Relaxed crystal structures

LiSr2Be(B2O5)(BO3) (P21/c), relaxed in r2SCAN:
{"group": "P2_1/c", "cell": {"a": 8.593, "b": 6.49, "c": 12.88, "beta": 106.9}, "sites": [["Li", "4e", 0.1251, 0.2293, 0.1707], ["Sr", "4e", 0.1407, 0.7443, 0.5728], ["Sr", "4e", 0.4645, 0.6061, 0.3423], ["Be", "4e", 0.1775, 0.5723, 0.8456], ["B", "4e", 0.0965, 0.5481, 0.294], ["B", "4e", 0.239, 0.2318, 0.486], ["B", "4e", 0.4385, 0.15, 0.3812], ["O", "4e", 0.0601, 0.5252, 0.7235], ["O", "4e", 0.1406, 0.0717, 0.44], ["O", "4e", 0.1506, 0.6909, 0.3776], ["O", "4e", 0.1914, 0.0093, 0.7311], ["O", "4e", 0.2089, 0.1418, 0.0607], ["O", "4e", 0.3627, 0.5289, 0.8428], ["O", "4e", 0.384, 0.2291, 0.9569], ["O", "4e", 0.4407, 0.7342, 0.1517]]}

Sr3BeO4 (R-3c), relaxed in r2SCAN:
{"group": "R-3c", "cell": {"a": 7.256, "c": 15.322}, "sites": [["Sr", "18e", 0.5922, 0, 0.25], ["Be", "6a", 0, 0, 0.25], ["O", "6b", 0, 0, 0], ["O", "18e", 0.2148, 0, 0.25]]}

SrBeO2 (R-3c), relaxed in r2SCAN:
{"group": "R-3c", "cell": {"a": 12.527, "c": 6.922}, "sites": [["Sr", "18e", 0.4513, 0, 0.25], ["Be", "18e", 0.1205, 0, 0.25], ["O", "18e", 0.2433, 0, 0.25], ["O", "18e", 0.874, 0, 0.25]]}

Sr2BeO3 (C2/m), relaxed in r2SCAN:
{"group": "C2/m", "cell": {"a": 10.216, "b": 5.352, "c": 7.167, "beta": 126.06}, "sites": [["Sr", "4i", 0.3222, 0.5, 0.1937], ["Sr", "4i", 0.0816, 0.5, 0.3435], ["Be", "4i", 0.115, 0, 0.1743], ["O", "4i", 0.3001, 0, 0.2306], ["O", "4i", 0.1191, 0, 0.4114], ["O", "4g", 0, 0.2323, 0]]}

Li2O (Fm-3m), relaxed in PBE0:
{"group": "Fm-3m", "cell": {"a": 4.568}, "sites": [["O", "4a", 0, 0, 0], ["Li", "8c", 0.25, 0.25, 0.25]]}

SrBeO2 (R-3c), relaxed in PBE0:
{"group": "R-3c", "cell": {"a": 12.496, "c": 6.969}, "sites": [["Sr", "18e", 0.4511, 0, 0.25], ["Be", "18e", 0.1205, 0, 0.25], ["O", "18e", 0.2433, 0, 0.25], ["O", "18e", 0.8739, 0, 0.25]]}
